Relaxed surfaces of RhNi4In2SbO12 (R3)

Miller indices refer to the conventional cell with roughly a = 5.2 Å, c = 27.3 Å. A slab's termination, or an adsorbate's site, needn't be the most stable one. Unless it was free, the lattice is the bulk crystal's, which may come from another functional.

A (0001) slab (2 In, 4 Ni, 12 O, 1 Rh and 1 Sb atoms, net moment 8 μB), relaxed in r2SCAN with the first 10 atoms held:
20
Lattice="5.2177 0 0 -2.6088 4.5186 0 0 0 22.9577" pbc="T T F"
Ni 0 0 6.393
O 3.424 0.024 6.714
O 0.917 1.542 6.714
O 3.485 2.953 6.714
Rh 2.609 1.506 7.697
In 0 3.012 8.075
O 1.762 0.255 9.008
O 4.116 1.399 9.008
O 1.949 2.865 9.008
Ni 0 0 9.89
Ni 2.609 1.506 10.382
O 0.758 1.483 11.298
O -1.704 3.121 11.298
O 0.946 4.434 11.298
Sb 0 3.012 12.308
In 0 0 12.743
O -0.82 1.702 13.601
O 1.545 2.957 13.601
O -0.725 4.378 13.601
Ni 2.609 1.506 14.015

A (0001) slab (2 In, 4 Ni, 12 O, 1 Rh and 1 Sb atoms, net moment 7.8 μB), relaxed in r2SCAN with the first 10 atoms held:
20
Lattice="5.2177 0 0 -2.6088 4.5186 0 0 0 22.9577" pbc="T T F"
Ni 2.609 1.506 6.466
O -0.827 1.719 6.883
O 1.534 2.943 6.883
O -0.707 4.375 6.883
In 0 0 7.688
Sb 0 3.012 8.198
O 0.741 1.439 9.176
O -1.734 3.157 9.176
O 0.992 4.441 9.176
Ni 2.609 1.506 10.075
Ni 0 0 10.594
O 1.8 0.194 11.442
O 4.149 1.462 11.442
O 1.877 2.863 11.442
In 0 3.012 12.447
Rh 2.609 1.506 12.73
O 3.431 0.049 13.748
O 0.936 1.523 13.748
O 3.46 2.947 13.748
Ni 0 0 14.079

A (0001) slab with O added as an adsorbate (6 In, 12 Ni, 37 O, 3 Rh and 3 Sb atoms, net moment 25.2 μB), relaxed in r2SCAN with the first 30 atoms held:
61
Lattice="0 9.0373 0 -7.8265 4.5186 0 0 0 22.9577" pbc="T T F"
Ni 0 0 6.393
Ni -2.609 4.519 6.393
Ni -5.218 9.037 6.393
O -1.732 2.953 6.714
O -4.403 4.542 6.714
O -6.909 6.06 6.714
O -1.691 6.06 6.714
O -4.341 7.472 6.714
O -7.012 9.061 6.714
O -1.794 9.061 6.714
O -4.3 10.579 6.714
O -6.95 11.991 6.714
Rh -2.609 1.506 7.697
Rh -5.218 6.025 7.697
Rh 0 6.025 7.697
In -5.218 3.012 8.075
In 0 3.012 8.075
In -2.609 7.531 8.075
O -1.102 1.399 9.008
O -3.269 2.865 9.008
O -6.064 4.774 9.008
O -0.847 4.774 9.008
O -3.711 5.917 9.008
O -5.878 7.384 9.008
O -0.66 7.384 9.008
O -3.456 9.292 9.008
O -6.32 10.436 9.008
Ni 0 0 9.89
Ni -2.609 4.519 9.89
Ni -5.218 9.037 9.89
Ni -5.216 6.024 10.382
Ni 0 6.027 10.387
Ni -2.609 10.542 10.382
O -4.249 4.423 11.249
O -1.708 3.122 11.284
O -7.082 5.996 11.258
O -1.85 6.001 11.286
O -4.316 7.657 11.261
O -6.878 8.948 11.286
O -1.661 8.955 11.291
O -4.461 10.517 11.282
O -6.918 12.163 11.283
Sb -5.204 3.026 12.292
Sb -0.001 3 12.289
Sb -2.621 7.531 12.296
In -5.225 9.039 12.743
In -7.814 4.515 12.751
In -2.611 4.521 12.754
O -5.897 4.447 13.514
O -3.486 6.211 13.528
O -6.252 7.421 13.541
O -0.822 1.7 13.582
O -3.664 2.942 13.576
O -0.709 4.374 13.578
O -1.071 7.47 13.583
O -3.34 8.896 13.587
O -6.045 10.754 13.576
Ni -0.002 6.025 14.021
Ni -2.605 10.534 14.025
Ni -5.221 6.058 14.299
O -5.075 5.808 15.938

A (0001) slab with O added as an adsorbate (6 In, 12 Ni, 37 O, 3 Rh and 3 Sb atoms, net moment 20 μB), relaxed in r2SCAN with the first 30 atoms held:
61
Lattice="0 9.0373 0 -7.8265 4.5186 0 0 0 22.9577" pbc="T T F"
Ni -2.609 1.506 6.466
Ni -5.218 6.025 6.466
Ni 0 6.025 6.466
O -0.827 1.719 6.883
O -3.684 2.943 6.883
O -5.924 4.375 6.883
O -0.707 4.375 6.883
O -3.436 6.238 6.883
O -6.293 7.462 6.883
O -1.075 7.462 6.883
O -3.316 8.894 6.883
O -6.045 10.756 6.883
In 0 0 7.688
In -2.609 4.519 7.688
In -5.218 9.037 7.688
Sb -5.218 3.012 8.198
Sb 0 3.012 8.198
Sb -2.609 7.531 8.198
O -1.734 3.157 9.176
O -4.225 4.441 9.176
O -7.085 5.957 9.176
O -1.868 5.957 9.176
O -4.342 7.676 9.176
O -6.834 8.96 9.176
O -1.616 8.96 9.176
O -4.476 10.476 9.176
O -6.951 12.195 9.176
Ni -2.609 1.506 10.075
Ni -5.218 6.025 10.075
Ni 0 6.025 10.075
Ni -7.822 4.518 10.595
Ni -2.621 4.502 10.606
Ni -5.22 9.054 10.584
O -6.03 4.698 11.45
O -5.918 7.388 11.419
O -3.43 9.245 11.423
O -1.058 1.46 11.467
O -3.325 2.868 11.502
O -0.839 4.724 11.465
O -3.697 5.939 11.477
O -0.703 7.372 11.45
O -6.292 10.5 11.455
In -7.794 7.551 12.344
In -2.616 7.542 12.358
In -5.197 12.023 12.485
Rh -5.27 6.003 12.739
Rh -7.808 10.545 12.756
Rh -2.616 10.498 12.772
O -6.925 6.074 13.717
O -1.766 9.032 13.699
O -7.003 9.07 13.718
O -4.56 4.549 13.84
O -1.608 6.175 13.804
O -4.295 7.376 13.779
O -4.271 10.513 13.798
O -6.946 11.959 13.787
O -1.637 2.781 13.883
Ni -5.196 8.969 14.082
Ni -7.804 13.537 14.105
Ni -2.939 5.122 14.281
O -2.232 3.548 14.812

A (0001) slab (6 In, 12 Ni, 36 O, 3 Rh and 3 Sb atoms, net moment 24.1 μB), relaxed in r2SCAN with the first 30 atoms held:
60
Lattice="0 9.0373 0 -7.8265 4.5186 0 0 0 22.9577" pbc="T T F"
Ni 0 0 6.393
Ni -2.609 4.519 6.393
Ni -5.218 9.037 6.393
O -1.732 2.953 6.714
O -4.403 4.542 6.714
O -6.909 6.06 6.714
O -1.691 6.06 6.714
O -4.341 7.472 6.714
O -7.012 9.061 6.714
O -1.794 9.061 6.714
O -4.3 10.579 6.714
O -6.95 11.991 6.714
Rh -2.609 1.506 7.697
Rh -5.218 6.025 7.697
Rh 0 6.025 7.697
In -5.218 3.012 8.075
In 0 3.012 8.075
In -2.609 7.531 8.075
O -1.102 1.399 9.008
O -3.269 2.865 9.008
O -6.064 4.774 9.008
O -0.847 4.774 9.008
O -3.711 5.917 9.008
O -5.878 7.384 9.008
O -0.66 7.384 9.008
O -3.456 9.292 9.008
O -6.32 10.436 9.008
Ni 0 0 9.89
Ni -2.609 4.519 9.89
Ni -5.218 9.037 9.89
Ni -2.609 1.506 10.382
Ni -5.217 6.024 10.383
Ni 0 6.025 10.384
O -1.703 3.12 11.301
O -4.272 4.431 11.299
O -7.069 6.001 11.3
O -1.851 6.001 11.301
O -4.312 7.639 11.3
O -6.881 8.951 11.301
O -1.663 8.951 11.301
O -4.461 10.519 11.3
O -6.922 12.158 11.301
Sb -5.218 3.012 12.313
Sb 0 3.011 12.312
Sb -2.609 7.53 12.313
In -2.609 4.517 12.744
In -5.218 9.037 12.744
In -0.001 9.036 12.744
O -0.82 1.7 13.604
O -3.672 2.957 13.604
O -5.943 4.378 13.603
O -0.726 4.377 13.604
O -3.429 6.219 13.604
O -6.281 7.476 13.604
O -1.064 7.475 13.605
O -3.335 8.897 13.604
O -6.039 10.738 13.604
Ni -2.609 1.505 14.02
Ni -5.218 6.025 14.019
Ni 0 6.024 14.02

A (0001) slab with O2H added as an adsorbate (1 H, 6 In, 12 Ni, 38 O, 3 Rh and 3 Sb atoms, net moment 19 μB), relaxed in r2SCAN with the first 30 atoms held:
63
Lattice="0 9.0373 0 -7.8265 4.5186 0 0 0 22.9577" pbc="T T F"
Ni -2.609 1.506 6.466
Ni -5.218 6.025 6.466
Ni 0 6.025 6.466
O -0.827 1.719 6.883
O -3.684 2.943 6.883
O -5.924 4.375 6.883
O -0.707 4.375 6.883
O -3.436 6.238 6.883
O -6.293 7.462 6.883
O -1.075 7.462 6.883
O -3.316 8.894 6.883
O -6.045 10.756 6.883
In 0 0 7.688
In -2.609 4.519 7.688
In -5.218 9.037 7.688
Sb -5.218 3.012 8.198
Sb 0 3.012 8.198
Sb -2.609 7.531 8.198
O -1.734 3.157 9.176
O -4.225 4.441 9.176
O -7.085 5.957 9.176
O -1.868 5.957 9.176
O -4.342 7.676 9.176
O -6.834 8.96 9.176
O -1.616 8.96 9.176
O -4.476 10.476 9.176
O -6.951 12.195 9.176
Ni -2.609 1.506 10.075
Ni -5.218 6.025 10.075
Ni 0 6.025 10.075
Ni -2.605 4.521 10.601
Ni -5.219 9.038 10.605
Ni -0.003 9.038 10.607
O -1.069 1.469 11.449
O -3.336 2.863 11.45
O -3.676 5.989 11.443
O -6.289 10.499 11.448
O -6.032 4.72 11.452
O -0.802 4.722 11.452
O -5.948 7.374 11.455
O -0.737 7.377 11.454
O -3.414 9.237 11.451
In -5.219 3.019 12.451
In -7.826 7.528 12.468
In -2.614 7.534 12.468
Rh -2.606 1.511 12.734
Rh -5.205 6.03 12.731
Rh -0.002 6.031 12.743
O -4.41 4.587 13.748
O -1.798 9.102 13.743
O -6.955 11.939 13.739
O -1.756 2.934 13.759
O -6.875 6.083 13.802
O -1.663 6.062 13.766
O -4.374 7.458 13.767
O -7.026 9.092 13.762
O -4.262 10.588 13.753
Ni -2.609 4.523 14.109
Ni -5.217 9.061 14.096
Ni -0.038 8.991 14.297
H -6.517 6.198 15.238
O -7.007 4.582 15.96
O -6.494 5.792 16.205

A (0001) slab with O2H added as an adsorbate (1 H, 6 In, 12 Ni, 38 O, 3 Rh and 3 Sb atoms, net moment 23.1 μB), relaxed in r2SCAN with the first 30 atoms held:
63
Lattice="0 9.0373 0 -7.8265 4.5186 0 0 0 22.9577" pbc="T T F"
Ni 0 0 6.393
Ni -2.609 4.519 6.393
Ni -5.218 9.037 6.393
O -1.732 2.953 6.714
O -4.403 4.542 6.714
O -6.909 6.06 6.714
O -1.691 6.06 6.714
O -4.341 7.472 6.714
O -7.012 9.061 6.714
O -1.794 9.061 6.714
O -4.3 10.579 6.714
O -6.95 11.991 6.714
Rh -2.609 1.506 7.697
Rh -5.218 6.025 7.697
Rh 0 6.025 7.697
In -5.218 3.012 8.075
In 0 3.012 8.075
In -2.609 7.531 8.075
O -1.102 1.399 9.008
O -3.269 2.865 9.008
O -6.064 4.774 9.008
O -0.847 4.774 9.008
O -3.711 5.917 9.008
O -5.878 7.384 9.008
O -0.66 7.384 9.008
O -3.456 9.292 9.008
O -6.32 10.436 9.008
Ni 0 0 9.89
Ni -2.609 4.519 9.89
Ni -5.218 9.037 9.89
Ni -5.215 6.022 10.385
Ni 0.001 6.028 10.379
Ni -2.61 10.54 10.385
O -1.702 3.1 11.325
O -4.255 4.422 11.278
O -7.092 5.992 11.287
O -1.847 5.998 11.298
O -4.307 7.653 11.279
O -6.88 8.961 11.285
O -1.664 8.958 11.32
O -4.454 10.52 11.306
O -6.918 12.153 11.29
Sb -5.213 3.021 12.308
Sb -7.809 7.537 12.291
Sb -2.618 7.522 12.313
In -2.612 4.527 12.749
In -5.211 9.031 12.744
In -7.82 13.543 12.739
O -3.663 2.958 13.608
O -5.935 4.391 13.568
O -0.722 4.367 13.602
O -3.484 6.216 13.565
O -6.273 7.458 13.556
O -1.068 7.465 13.601
O -3.327 8.893 13.612
O -6.033 10.736 13.595
O -0.786 1.701 13.681
Ni -7.819 10.538 14.016
Ni -2.623 10.539 14.028
Ni -5.224 6.015 14.269
H -0.001 1.961 15.017
O -6.207 6.057 15.94
O -7.47 6.455 15.986

A (0001) slab with O2H added as an adsorbate (1 H, 6 In, 12 Ni, 38 O, 3 Rh and 3 Sb atoms, net moment 21 μB), relaxed in r2SCAN with the first 30 atoms held:
63
Lattice="0 9.0373 0 -7.8265 4.5186 0 0 0 22.9577" pbc="T T F"
Ni -2.609 1.506 6.466
Ni -5.218 6.025 6.466
Ni 0 6.025 6.466
O -0.827 1.719 6.883
O -3.684 2.943 6.883
O -5.924 4.375 6.883
O -0.707 4.375 6.883
O -3.436 6.238 6.883
O -6.293 7.462 6.883
O -1.075 7.462 6.883
O -3.316 8.894 6.883
O -6.045 10.756 6.883
In 0 0 7.688
In -2.609 4.519 7.688
In -5.218 9.037 7.688
Sb -5.218 3.012 8.198
Sb 0 3.012 8.198
Sb -2.609 7.531 8.198
O -1.734 3.157 9.176
O -4.225 4.441 9.176
O -7.085 5.957 9.176
O -1.868 5.957 9.176
O -4.342 7.676 9.176
O -6.834 8.96 9.176
O -1.616 8.96 9.176
O -4.476 10.476 9.176
O -6.951 12.195 9.176
Ni -2.609 1.506 10.075
Ni -5.218 6.025 10.075
Ni 0 6.025 10.075
Ni -2.618 4.516 10.599
Ni -5.211 9.042 10.598
Ni -0.001 9.032 10.599
O -5.94 7.382 11.433
O -0.723 7.366 11.44
O -3.405 9.217 11.449
O -6.281 10.5 11.45
O -1.056 1.456 11.458
O -3.318 2.861 11.468
O -6.028 4.714 11.453
O -0.824 4.721 11.455
O -3.7 5.961 11.472
In 0 3.021 12.386
In -2.605 7.51 12.447
In -5.197 3.004 12.457
Rh -7.81 10.547 12.736
Rh -2.609 10.496 12.743
Rh -5.26 6.013 12.75
O -6.905 6.086 13.733
O -7.015 9.077 13.729
O -1.755 9.064 13.711
O -6.984 11.988 13.724
O -4.479 4.538 13.792
O -1.621 6.084 13.788
O -4.356 7.415 13.765
O -4.258 10.543 13.77
O -1.741 2.999 13.862
Ni -5.208 9.012 14.083
Ni -2.701 4.678 14.164
Ni -7.79 4.511 14.317
H -1.434 2.608 14.717
O -0.329 0.739 15.974
O -0.984 1.809 16.151

A (0001) slab (6 In, 12 Ni, 36 O, 3 Rh and 3 Sb atoms, net moment 18 μB), relaxed in r2SCAN with the first 30 atoms held:
60
Lattice="0 9.0373 0 -7.8265 4.5186 0 0 0 22.9577" pbc="T T F"
Ni -2.609 1.506 6.466
Ni -5.218 6.025 6.466
Ni 0 6.025 6.466
O -0.827 1.719 6.883
O -3.684 2.943 6.883
O -5.924 4.375 6.883
O -0.707 4.375 6.883
O -3.436 6.238 6.883
O -6.293 7.462 6.883
O -1.075 7.462 6.883
O -3.316 8.894 6.883
O -6.045 10.756 6.883
In 0 0 7.688
In -2.609 4.519 7.688
In -5.218 9.037 7.688
Sb -5.218 3.012 8.198
Sb 0 3.012 8.198
Sb -2.609 7.531 8.198
O -1.734 3.157 9.176
O -4.225 4.441 9.176
O -7.085 5.957 9.176
O -1.868 5.957 9.176
O -4.342 7.676 9.176
O -6.834 8.96 9.176
O -1.616 8.96 9.176
O -4.476 10.476 9.176
O -6.951 12.195 9.176
Ni -2.609 1.506 10.075
Ni -5.218 6.025 10.075
Ni 0 6.025 10.075
Ni 0 0 10.604
Ni -2.609 4.519 10.604
Ni -5.218 9.037 10.604
O -1.073 1.465 11.449
O -3.341 2.859 11.45
O -6.022 4.715 11.449
O -3.681 5.983 11.449
O -5.949 7.376 11.45
O -0.732 7.376 11.449
O -3.414 9.234 11.449
O -0.805 4.716 11.45
O -6.29 10.5 11.45
In -5.218 3.012 12.462
In 0 3.012 12.463
In -2.608 7.532 12.463
Rh -2.61 1.507 12.736
Rh -5.216 6.025 12.736
Rh 0 6.025 12.737
O -1.756 2.928 13.757
O -4.413 4.575 13.757
O -6.875 6.053 13.758
O -1.658 6.055 13.758
O -4.364 7.446 13.757
O -7.023 9.093 13.757
O -1.805 9.094 13.758
O -4.268 10.573 13.757
O -6.972 11.966 13.757
Ni -0.001 0.001 14.096
Ni -2.608 4.519 14.097
Ni -5.218 9.037 14.096
